Relaxed surfaces of TmBO3 (P-62c)

Miller indices refer to the conventional cell with roughly a = 5.0 Å, c = 11.4 Å. A slab's termination, or an adsorbate's site, needn't be the most stable one. Unless it was free, the lattice is the bulk crystal's, which may come from another functional.

A (11-28) slab (36 B, 108 O and 36 Tm atoms), relaxed in r2SCAN with the first 66 atoms held:
180
Lattice="8.6672 0 0 0 23.0117 0 0 0 26.5063" pbc="T T F"
O 6.274 5.511 11.261
O 2.393 17.017 11.261
O 2.501 5.349 11.353
O 4.334 10.931 11.45
O 6.166 16.854 11.353
O 4.334 22.437 11.45
O 1.194 10.553 11.664
O 7.473 10.553 11.664
O 1.194 22.059 11.664
O 7.473 22.059 11.664
Tm 1.445 1.257 11.886
Tm 7.223 12.763 11.886
B 2.889 4.201 12.004
B 0 9.954 12.004
B 5.778 15.707 12.004
B 0 21.46 12.004
Tm 1.445 7.145 12.123
Tm 7.223 18.651 12.123
O 4.226 3.92 12.164
O 4.441 15.426 12.164
O 1.941 3.335 12.495
O 6.727 14.841 12.495
O 6.834 3.172 12.588
O 1.833 14.678 12.588
O 0 8.755 12.684
O 0 20.261 12.684
O 3.14 8.377 12.898
O 5.527 8.377 12.898
O 3.14 19.883 12.898
O 5.527 19.883 12.898
Tm 2.889 10.587 13.12
Tm 5.778 22.093 13.12
B 7.223 2.025 13.239
B 4.334 7.778 13.239
B 1.445 13.531 13.239
B 4.334 19.283 13.239
O 8.559 1.743 13.398
Tm 5.778 4.968 13.357
O 0.108 13.249 13.398
Tm 2.889 16.474 13.357
O 6.274 1.158 13.73
O 2.393 12.664 13.73
O 2.501 0.996 13.822
O 6.166 12.502 13.822
O 4.334 6.579 13.919
O 4.334 18.084 13.919
O 1.194 6.201 14.133
O 7.473 6.201 14.133
O 1.194 17.707 14.133
O 7.473 17.707 14.133
Tm 7.223 8.411 14.354
Tm 1.445 19.916 14.354
B 0 5.601 14.473
B 5.778 11.354 14.473
B 0 17.107 14.473
B 2.889 22.86 14.473
Tm 1.445 2.792 14.592
O 4.441 11.073 14.633
Tm 7.223 14.298 14.592
O 4.226 22.579 14.633
O 6.727 10.488 14.964
O 1.941 21.994 14.964
O 1.833 10.326 15.056
O 6.834 21.831 15.056
O 0 4.402 15.153
O 0 15.908 15.153
O 2.514 0.562 7.761
O 4.859 5.889 7.84
O 6.153 12.068 7.761
O 3.808 17.394 7.84
O 2.813 4.619 8.137
O 5.854 16.125 8.137
B 4.194 4.783 8.233
B 4.473 16.289 8.233
B 6.85 11.042 8.348
B 1.817 22.548 8.348
Tm 5.552 7.748 8.395
Tm 3.115 19.254 8.395
Tm 3.053 2.332 8.678
O 6.164 9.85 8.713
O 8.169 11.152 8.678
Tm 5.614 13.838 8.678
O 2.503 21.356 8.713
O 0.498 22.658 8.678
O 4.833 3.659 8.784
O 3.834 15.165 8.784
O 2.381 9.647 9.017
O 6.286 21.153 9.017
O 7.975 3.977 9.439
O 0.692 15.483 9.439
B 2.759 8.474 9.548
B 5.908 19.979 9.548
Tm 1.299 5.305 9.579
Tm 1.331 11.337 9.635
Tm 7.368 16.811 9.579
Tm 7.336 22.842 9.635
B 0.039 2.9 9.849
O 1.405 3.024 9.794
O 4.137 8.252 9.807
B 8.628 14.406 9.849
O 7.263 14.53 9.794
O 4.53 19.758 9.807
O 1.88 7.472 9.895
O 6.788 18.977 9.895
O 6.793 7.508 10.068
O 1.874 19.014 10.068
O 5.523 1.133 10.192
O 3.144 12.639 10.192
O 8.151 1.807 10.447
O 0.516 13.313 10.447
O 3.193 1.255 10.546
O 5.474 12.761 10.546
Tm 6.111 3.374 10.557
Tm 2.556 14.88 10.557
B 4.382 0.605 10.73
B 4.285 12.111 10.73
B 7.195 6.389 10.8
B 1.472 17.894 10.8
Tm 5.76 9.39 10.902
Tm 2.908 20.896 10.902
O 8.523 6.196 11.04
O 0.144 17.702 11.04
O 3.161 4.029 15.271
O 5.506 15.535 15.271
O 5.554 4.141 15.408
O 3.113 15.647 15.408
B 4.39 3.466 15.608
Tm 2.922 6.157 15.574
B 4.277 14.971 15.608
Tm 5.745 17.663 15.574
B 1.456 9.175 15.688
B 7.211 20.681 15.688
O 0.141 8.851 15.822
O 8.526 20.357 15.822
Tm 5.938 0.609 15.946
Tm 2.729 12.114 15.946
O 4.377 2.215 16.166
O 2.396 8.3 16.227
O 4.29 13.721 16.166
O 6.271 19.806 16.227
O 6.306 8.275 16.382
O 2.361 19.781 16.382
O 1.261 1.507 16.54
O 7.559 2.047 16.495
O 7.407 13.013 16.54
O 1.108 13.553 16.495
B 8.581 1.172 16.809
B 0.086 12.678 16.809
Tm 7.447 4.235 16.904
B 5.936 7.065 16.925
Tm 7.378 10.152 16.934
Tm 1.221 15.741 16.904
B 2.731 18.571 16.925
Tm 1.289 21.658 16.934
O 4.558 6.803 16.987
O 4.109 18.309 16.987
O 0.417 11.441 17.253
O 8.25 22.947 17.253
O 6.799 6.153 17.376
O 1.868 17.658 17.376
O 2.171 5.84 17.714
O 6.496 17.346 17.714
O 4.85 0.255 17.843
Tm 3.059 1.692 17.761
O 3.817 11.761 17.843
Tm 5.609 13.198 17.761
O 0.466 4.206 18.088
B 1.783 4.534 18.125
Tm 3.145 7.782 18.108
O 8.201 15.712 18.088
B 6.885 16.04 18.125
Tm 5.522 19.288 18.108
B 4.574 10.707 18.331
O 5.955 11.006 18.326
B 4.094 22.213 18.331
O 2.713 22.512 18.326
O 2.746 3.609 18.467
O 5.921 15.115 18.467
O 4.068 9.526 18.737
O 4.599 21.032 18.737

A (10-10) slab (12 B, 36 O and 12 Tm atoms), relaxed in r2SCAN:
60
Lattice="5.004 0 0 0 11.3533 0 0 0 27.8485" pbc="T T F"
O 4.71 8.767 6.939
O 4.813 1.21 7.332
Tm 4.919 7.165 8.098
Tm 4.914 10.39 8.109
O 1.917 6.428 8.247
B 4.983 2.008 8.272
O 2.007 10.794 8.511
O 0.171 2.726 9.307
O 3.821 5.703 9.443
B 2.455 5.954 9.384
O 0.054 8.66 9.604
B 2.485 11.202 9.688
O 3.849 0.037 9.874
O 1.709 5.751 10.565
O 1.679 0.056 10.832
Tm 4.925 4.454 10.83
B 4.834 8.589 10.954
Tm 4.916 1.259 11.281
O 3.533 8.558 11.401
O 3.469 2.916 11.499
O 0.859 8.539 11.868
O 1.139 2.968 11.95
Tm 2.353 6.961 12.334
B 2.433 2.9 12.406
O 4.236 5.721 12.489
Tm 2.348 10.075 12.464
O 4.119 0.009 12.883
B 4.865 5.682 13.706
O 2.678 2.804 13.756
O 1.235 5.689 13.804
O 1.236 0.011 13.943
B 4.866 0.005 14.04
O 2.678 8.479 13.988
O 4.118 5.687 14.863
O 4.237 0.047 15.257
Tm 2.347 4.399 15.281
B 2.434 8.578 15.339
Tm 2.353 1.285 15.411
O 1.14 8.647 15.796
O 0.859 2.863 15.877
O 3.471 8.595 16.244
O 3.533 2.883 16.345
Tm 4.917 6.938 16.464
B 4.833 2.915 16.791
O 1.68 5.734 16.914
Tm 4.927 10.132 16.916
O 1.711 0.077 17.181
O 3.85 5.718 17.873
O 0.054 2.988 18.141
B 2.485 5.529 18.058
O 3.823 0.029 18.301
B 2.458 0.282 18.361
O 0.172 8.405 18.438
O 2.007 5.122 19.236
O 1.921 0.758 19.497
B 4.984 7.688 19.473
Tm 4.922 1.492 19.646
Tm 4.915 4.718 19.636
O 4.814 6.891 20.414
O 4.712 3.093 20.806

A (10-12) slab (12 B, 36 O and 12 Tm atoms), relaxed in r2SCAN with the first 22 atoms held:
60
Lattice="5.004 0 0 0 14.2834 0 0 0 25.4623" pbc="T T F"
O 2.825 11.346 10.923
O 0.323 4.073 11.095
Tm 2.502 9.167 11.213
O 1.813 7.119 11.782
O 4.315 14.261 11.782
B 0 3.262 12.157
Tm 2.502 1.149 12.361
O 3.685 3.026 12.466
O 0.996 10.103 12.551
B 2.502 6.395 12.731
O 3.881 6.395 12.731
B 0 13.536 12.731
O 1.379 13.536 12.731
O 0.996 2.686 12.911
O 3.685 9.763 12.997
Tm 2.502 11.64 13.101
B 0 9.527 13.305
O 1.813 5.67 13.68
O 4.315 12.812 13.68
Tm 2.502 3.622 14.249
O 0.323 8.716 14.368
O 2.825 1.443 14.539
O 2.934 4.343 7.71
Tm 0.251 11.229 8.405
O 1.087 1.912 8.544
B 2.444 5.11 8.728
O 3.839 9.733 8.65
Tm 4.683 3.781 8.79
O 1.109 5.455 8.889
O 3.521 1.829 9.121
O 3.831 12.638 9.139
B 2.182 1.608 9.287
O 1.481 12.62 9.365
B 4.725 9.084 9.483
O 1.024 9.587 9.478
Tm 4.936 0.237 9.689
O 3.381 5.393 9.717
B 2.701 12.196 9.86
O 1.862 0.82 10.399
O 4.315 8.197 10.405
Tm 0.036 6.171 10.823
Tm 0.036 6.618 14.639
O 4.315 4.592 15.057
O 1.862 11.969 15.064
B 2.701 0.593 15.602
O 3.381 7.396 15.746
Tm 4.936 12.552 15.773
O 1.024 3.202 15.984
B 4.725 3.705 15.979
O 1.481 0.169 16.097
B 2.182 11.181 16.175
O 3.831 0.151 16.324
O 3.521 10.961 16.341
O 1.109 7.335 16.573
B 2.444 7.679 16.734
Tm 4.683 9.008 16.672
O 3.839 3.056 16.812
O 1.087 10.877 16.918
Tm 0.251 1.56 17.058
O 2.934 8.446 17.752

A (10-13) slab (16 B, 48 O and 16 Tm atoms), relaxed in r2SCAN with the first 34 atoms held:
80
Lattice="5.004 0 0 2.502 17.2603 0 0 0 26.1381" pbc="T T F"
O 0.996 0.405 11.064
O 4.315 4.633 11.14
O 5.327 8.784 11.284
O 4.315 13.097 11.286
Tm 5.004 10.976 11.435
O 6.187 17.244 11.433
B 2.502 16.951 11.688
Tm 2.502 1.802 11.91
O 1.379 3.734 11.926
B 5.004 3.734 11.926
Tm 2.502 5.666 11.942
B 5.004 7.777 12.163
O 3.685 7.485 12.419
Tm 2.502 13.752 12.417
O 1.813 11.631 12.566
O 2.825 15.944 12.567
O 4.315 2.835 12.711
O 6 7.063 12.787
B 2.502 10.732 13.351
O 3.881 10.732 13.351
O 6 14.401 13.915
O 1.813 1.369 13.991
O 2.825 5.52 14.135
O 1.813 9.833 14.136
Tm 2.502 7.712 14.285
O 3.685 13.979 14.283
B 5.004 13.687 14.539
B 2.502 0.47 14.776
O 3.881 0.47 14.776
Tm 5.004 2.402 14.792
Tm 2.502 15.798 14.76
B 2.502 4.513 15.014
O 1.183 4.22 15.269
Tm 5.004 10.488 15.267
O 1.334 0.022 7.645
B 2.682 16.861 7.809
O 6.642 16.179 8.099
O 3.361 3.856 8.306
O 1.858 8.022 8.348
O 2.756 12.151 8.43
O 1.128 3.223 8.821
Tm 2.49 14.075 8.768
B 2.456 3.042 8.872
O 3.897 6.955 9.009
Tm 4.954 4.902 9.101
B 2.498 7.047 9.051
Tm 5.081 8.76 9.191
B 2.52 11.047 9.27
O 6.225 10.766 9.589
O 4.286 14.83 9.606
Tm 5.023 17.145 9.606
O 2.908 1.9 9.65
O 3.586 10.376 9.797
O 1.781 6.174 9.864
B 4.961 13.988 10.491
O 6.343 14.067 10.49
O 4.305 8.359 15.343
O 5.324 12.664 15.381
O 4.32 16.792 15.495
O 3.504 3.798 15.61
O 1.324 7.408 16.106
B 4.951 7.412 16.105
O 6.77 15.265 16.726
O 4.237 6.503 16.845
O 3.562 11.042 16.853
O 0.365 2.229 16.968
O 6.214 10.724 17.062
Tm 5.188 4.383 17.168
B 2.496 10.318 17.392
Tm 5.048 12.615 17.527
B 2.46 14.398 17.578
O 3.857 14.44 17.589
Tm 4.935 16.51 17.599
B 4.911 1.115 17.735
O 3.578 0.933 17.833
Tm 2.48 7.139 17.893
O 2.686 9.213 18.16
O 0.787 0.241 18.273
O 1.527 5.4 18.349
O 6.778 13.503 18.33
